Relaxed structures: P63/mmc BN(0001) on P-4m2 HgCdTe2(001) [zincblende (100)]

15 cells of BN(0001) on 4 of HgCdTe2(001), with [25-70] along [010]; the film is strained by +4.2% and +0.3% in the plane and +0.5% along its normal. The learned potential PET-MAD placed the film on the substrate, for up to three pairs of terminations. DFT then relaxed up to 6 Å on each side of the interface, with the rest of the substrate held and the rest of the film rigid, and the same atoms of each slab alone.

The interface (90 B, 16 Cd, 16 Hg, 90 N and 32 Te atoms), relaxed in r2SCAN+rVV10:
244
Lattice="0 9.2178 0 -9.2178 0 0 0 0 57.6" pbc="T T F"
Hg 0.001 0.001 7.021
Hg -4.608 4.61 7.021
Te -4.607 1.976 7.128
Te -0.002 2.632 7.139
Te -9.216 6.585 7.128
Te -4.611 7.241 7.139
Cd -6.909 2.296 8.83
Cd -2.306 2.296 8.832
Cd -6.915 6.905 8.832
Cd -2.3 6.905 8.83
Te -6.902 4.601 10.465
Te -2.317 4.601 10.464
Te -6.925 9.21 10.464
Te -2.294 9.21 10.465
Hg -4.609 0 12.111
Hg 0 0 12.111
Hg -4.609 4.609 12.111
Hg 0 4.609 12.111
Te -4.609 2.304 13.757
Te 0 2.304 13.757
Te -4.609 6.913 13.757
Te 0 6.913 13.757
Cd -6.913 2.304 15.389
Cd -2.304 2.304 15.389
Cd -6.913 6.913 15.389
Cd -2.304 6.913 15.389
Te -6.913 0 17.021
Te -2.304 0 17.021
Te -6.913 4.609 17.021
Te -2.304 4.609 17.021
Hg -4.609 0 18.667
Hg 0 0 18.667
Hg -4.609 4.609 18.667
Hg 0 4.609 18.667
Te -4.609 2.304 20.312
Te 0 2.304 20.312
Te -4.609 6.913 20.312
Te 0 6.913 20.312
Cd -6.913 2.304 21.944
Cd -2.304 2.304 21.944
Cd -6.913 6.913 21.944
Cd -2.304 6.913 21.944
Te -6.913 0 23.576
Te -2.304 0 23.576
Te -6.913 4.609 23.576
Te -2.304 4.609 23.576
Hg -4.609 0 25.222
Hg 0 0 25.222
Hg -4.609 4.609 25.222
Hg 0 4.609 25.222
Te -4.611 2.295 26.867
Te -0.007 2.314 26.864
Te -9.216 6.901 26.86
Te -4.604 6.921 26.858
Cd -6.922 2.292 28.51
Cd -2.307 2.31 28.519
Cd -6.908 6.896 28.499
Cd -2.301 6.914 28.504
Te -6.549 4.599 30.188
Te -2.623 4.621 30.203
Te -7.277 9.194 30.184
Te -1.986 9.21 30.2
Hg -9.194 4.641 30.419
Hg -4.633 9.201 30.387
N -0.655 0.166 33.839
B -5.992 0.366 33.835
B -3.528 0.979 33.832
N -4.957 1.395 33.817
B -1.071 1.592 33.829
N -2.499 2.008 33.829
B -7.831 2.209 33.837
N -0.041 2.625 33.826
B -5.372 2.826 33.821
N -6.8 3.237 33.833
B -2.914 3.437 33.834
N -4.341 3.854 33.831
B -0.46 4.051 33.843
B -7.214 4.665 33.828
N -8.647 5.083 33.822
B -4.76 5.281 33.835
N -6.188 5.697 33.84
B -2.301 5.895 33.836
N -3.729 6.311 33.835
B -9.061 6.514 33.827
N -1.27 6.926 33.825
B -6.603 7.123 33.832
N -8.029 7.538 33.829
B -4.142 7.738 33.84
N -5.572 8.154 33.829
B -1.685 8.354 33.83
N -3.113 8.77 33.843
B -8.445 8.967 33.837
N -7.417 0.782 33.851
N -1.884 4.467 33.857
B -0.684 0.138 37.13
N -6.011 0.335 37.13
B -7.44 0.751 37.131
N -3.554 0.948 37.13
B -4.981 1.365 37.129
N -1.099 1.567 37.13
B -2.527 1.981 37.133
N -7.857 2.179 37.129
B -0.067 2.595 37.132
N -5.398 2.793 37.129
B -6.827 3.209 37.129
N -2.942 3.409 37.129
B -4.37 3.826 37.13
N -0.484 4.023 37.13
B -1.912 4.438 37.132
N -7.242 4.637 37.129
B -8.67 5.052 37.131
N -4.786 5.254 37.13
B -6.214 5.67 37.129
N -2.327 5.866 37.129
B -3.754 6.282 37.133
N -9.086 6.48 37.13
B -1.296 6.895 37.129
N -6.629 7.098 37.129
B -8.058 7.513 37.131
N -4.168 7.709 37.129
B -5.596 8.125 37.131
N -1.712 8.323 37.13
B -3.139 8.739 37.129
N -8.473 8.942 37.13
N -0.639 0.187 40.401
B -5.971 0.386 40.401
N -7.399 0.801 40.401
B -3.513 1 40.401
N -4.94 1.416 40.401
B -1.054 1.615 40.401
N -2.482 2.03 40.401
B -7.814 2.229 40.401
N -0.024 2.645 40.401
B -5.356 2.844 40.401
N -6.784 3.259 40.401
B -2.898 3.458 40.401
N -4.326 3.874 40.401
B -0.44 4.073 40.401
N -1.868 4.489 40.401
B -7.2 4.687 40.401
N -8.627 5.103 40.401
B -4.742 5.302 40.401
N -6.17 5.718 40.401
B -2.284 5.916 40.401
N -3.711 6.332 40.401
B -9.043 6.531 40.401
N -1.253 6.947 40.401
B -6.585 7.145 40.401
N -8.013 7.561 40.401
B -4.127 7.76 40.401
N -5.555 8.176 40.401
B -1.669 8.374 40.401
N -3.097 8.79 40.401
B -8.429 8.989 40.401
B -0.643 0.184 43.653
N -5.975 0.382 43.653
B -7.403 0.798 43.653
N -3.517 0.997 43.653
B -4.944 1.413 43.653
N -1.059 1.611 43.653
B -2.486 2.027 43.653
N -7.818 2.226 43.653
B -0.028 2.642 43.653
N -5.36 2.84 43.653
B -6.788 3.256 43.653
N -2.902 3.455 43.653
B -4.33 3.871 43.653
N -0.444 4.069 43.653
B -1.872 4.485 43.653
N -7.204 4.684 43.653
B -8.632 5.1 43.653
N -4.746 5.298 43.653
B -6.173 5.714 43.653
N -2.288 5.913 43.653
B -3.716 6.329 43.653
N -9.047 6.527 43.653
B -1.257 6.944 43.653
N -6.589 7.142 43.653
B -8.017 7.558 43.653
N -4.131 7.757 43.653
B -5.559 8.172 43.653
N -1.673 8.371 43.653
B -3.101 8.787 43.653
N -8.433 8.986 43.653
N -0.632 0.189 47.044
B -5.963 0.388 47.044
N -7.392 0.804 47.044
B -3.505 1.002 47.044
N -4.934 1.418 47.044
B -1.047 1.617 47.044
N -2.475 2.033 47.044
B -7.807 2.231 47.044
N -0.017 2.647 47.044
B -5.349 2.846 47.044
N -6.777 3.262 47.044
B -2.89 3.46 47.044
N -4.319 3.876 47.044
B -0.432 4.075 47.044
N -1.861 4.491 47.044
B -7.192 4.689 47.044
N -8.621 5.105 47.044
B -4.734 5.304 47.044
N -6.163 5.72 47.044
B -2.276 5.918 47.044
N -3.704 6.334 47.044
B -9.036 6.533 47.044
N -1.246 6.949 47.044
B -6.578 7.147 47.044
N -8.006 7.564 47.044
B -4.12 7.762 47.044
N -5.548 8.178 47.044
B -1.661 8.377 47.044
N -3.09 8.793 47.044
B -8.421 8.991 47.044
B -0.639 0.176 50.409
N -5.971 0.375 50.411
B -7.399 0.791 50.409
N -3.513 0.99 50.411
B -4.941 1.405 50.409
N -1.055 1.604 50.411
B -2.483 2.02 50.409
N -7.815 2.219 50.411
B -0.025 2.634 50.409
N -5.357 2.833 50.411
B -6.785 3.249 50.409
N -2.899 3.448 50.411
B -4.327 3.863 50.409
N -0.441 4.062 50.411
B -1.869 4.478 50.409
N -7.2 4.677 50.411
B -8.628 5.092 50.409
N -4.742 5.291 50.411
B -6.17 5.707 50.409
N -2.284 5.906 50.411
B -3.712 6.321 50.409
N -9.044 6.521 50.411
B -1.254 6.936 50.409
N -6.586 7.135 50.411
B -8.014 7.551 50.409
N -4.128 7.75 50.411
B -5.556 8.165 50.409
N -1.67 8.364 50.411
B -3.098 8.78 50.409
N -8.429 8.979 50.411

The strained slab of P63/mmc BN(0001) alone (90 B and 90 N atoms), relaxed in r2SCAN+rVV10:
180
Lattice="0 9.2178 0 -9.2178 0 0 0 0 30.24" pbc="T T F"
N -0.669 0.147 6.731
B -6 0.346 6.732
N -7.429 0.761 6.731
B -3.542 0.961 6.732
N -4.971 1.376 6.731
B -1.084 1.575 6.732
N -2.513 1.991 6.731
B -7.844 2.189 6.732
N -0.055 2.605 6.731
B -5.386 2.804 6.732
N -6.815 3.219 6.731
B -2.927 3.419 6.732
N -4.356 3.834 6.731
B -0.469 4.033 6.732
N -1.898 4.449 6.731
B -7.229 4.647 6.732
N -8.658 5.063 6.731
B -4.771 5.262 6.732
N -6.2 5.678 6.731
B -2.313 5.877 6.732
N -3.742 6.292 6.731
B -9.073 6.491 6.732
N -1.284 6.907 6.731
B -6.614 7.106 6.732
N -8.043 7.521 6.731
B -4.156 7.72 6.732
N -5.585 8.136 6.731
B -1.698 8.335 6.732
N -3.127 8.75 6.731
B -8.458 8.949 6.732
B -0.675 0.144 10.111
N -6.007 0.343 10.111
B -7.435 0.759 10.111
N -3.549 0.957 10.111
B -4.977 1.374 10.111
N -1.091 1.572 10.111
B -2.519 1.988 10.111
N -7.851 2.187 10.111
B -0.061 2.602 10.111
N -5.393 2.801 10.111
B -6.82 3.217 10.111
N -2.934 3.416 10.111
B -4.362 3.832 10.111
N -0.477 4.03 10.111
B -1.904 4.446 10.111
N -7.236 4.645 10.111
B -8.664 5.061 10.111
N -4.778 5.259 10.111
B -6.206 5.675 10.111
N -2.32 5.874 10.111
B -3.748 6.29 10.111
N -9.08 6.488 10.111
B -1.29 6.904 10.111
N -6.622 7.103 10.111
B -8.05 7.519 10.111
N -4.164 7.717 10.111
B -5.592 8.133 10.111
N -1.705 8.332 10.111
B -3.133 8.748 10.111
N -8.465 8.947 10.111
N -0.679 0.149 13.499
B -6.011 0.348 13.499
N -7.439 0.764 13.499
B -3.553 0.963 13.499
N -4.981 1.378 13.499
B -1.095 1.577 13.499
N -2.523 1.993 13.499
B -7.855 2.192 13.499
N -0.065 2.607 13.499
B -5.397 2.806 13.499
N -6.824 3.222 13.499
B -2.938 3.421 13.499
N -4.366 3.836 13.499
B -0.48 4.035 13.499
N -1.908 4.451 13.499
B -7.24 4.65 13.499
N -8.668 5.066 13.499
B -4.782 5.264 13.499
N -6.21 5.68 13.499
B -2.324 5.879 13.499
N -3.752 6.295 13.499
B -9.084 6.493 13.499
N -1.294 6.909 13.499
B -6.626 7.108 13.499
N -8.053 7.524 13.499
B -4.168 7.722 13.499
N -5.595 8.138 13.499
B -1.71 8.337 13.499
N -3.137 8.753 13.499
B -8.469 8.951 13.499
B -0.683 0.146 16.751
N -6.015 0.345 16.751
B -7.443 0.761 16.751
N -3.557 0.959 16.751
B -4.985 1.375 16.751
N -1.099 1.574 16.751
B -2.527 1.99 16.751
N -7.859 2.188 16.751
B -0.069 2.604 16.751
N -5.401 2.803 16.751
B -6.829 3.219 16.751
N -2.943 3.417 16.751
B -4.37 3.833 16.751
N -0.484 4.032 16.751
B -1.912 4.448 16.751
N -7.244 4.646 16.751
B -8.672 5.062 16.751
N -4.786 5.261 16.751
B -6.214 5.677 16.751
N -2.328 5.875 16.751
B -3.756 6.292 16.751
N -9.088 6.49 16.751
B -1.298 6.906 16.751
N -6.63 7.105 16.751
B -8.057 7.521 16.751
N -4.172 7.719 16.751
B -5.599 8.135 16.751
N -1.714 8.334 16.751
B -3.141 8.749 16.751
N -8.473 8.948 16.751
N -0.672 0.152 20.142
B -6.003 0.35 20.143
N -7.432 0.766 20.142
B -3.545 0.965 20.143
N -4.974 1.381 20.142
B -1.087 1.579 20.143
N -2.516 1.995 20.142
B -7.847 2.194 20.143
N -0.058 2.61 20.142
B -5.389 2.808 20.143
N -6.817 3.224 20.142
B -2.931 3.423 20.143
N -4.359 3.839 20.142
B -0.473 4.037 20.143
N -1.901 4.453 20.142
B -7.232 4.652 20.143
N -8.661 5.068 20.142
B -4.774 5.266 20.143
N -6.203 5.682 20.142
B -2.316 5.881 20.143
N -3.745 6.297 20.142
B -9.076 6.495 20.143
N -1.287 6.911 20.142
B -6.618 7.11 20.143
N -8.047 7.526 20.142
B -4.16 7.724 20.143
N -5.588 8.14 20.142
B -1.702 8.339 20.143
N -3.13 8.755 20.142
B -8.462 8.954 20.143
B -0.68 0.139 23.507
N -6.012 0.338 23.509
B -7.44 0.753 23.507
N -3.554 0.952 23.509
B -4.981 1.368 23.507
N -1.095 1.567 23.509
B -2.523 1.982 23.507
N -7.855 2.181 23.509
B -0.065 2.597 23.507
N -5.397 2.796 23.509
B -6.825 3.211 23.507
N -2.939 3.41 23.509
B -4.367 3.826 23.507
N -0.481 4.025 23.509
B -1.909 4.44 23.507
N -7.241 4.639 23.509
B -8.669 5.055 23.507
N -4.783 5.254 23.509
B -6.21 5.669 23.507
N -2.325 5.869 23.509
B -3.752 6.284 23.507
N -9.084 6.483 23.509
B -1.294 6.899 23.507
N -6.626 7.098 23.509
B -8.054 7.513 23.507
N -4.168 7.712 23.509
B -5.596 8.127 23.507
N -1.71 8.326 23.509
B -3.138 8.742 23.507
N -8.47 8.941 23.509
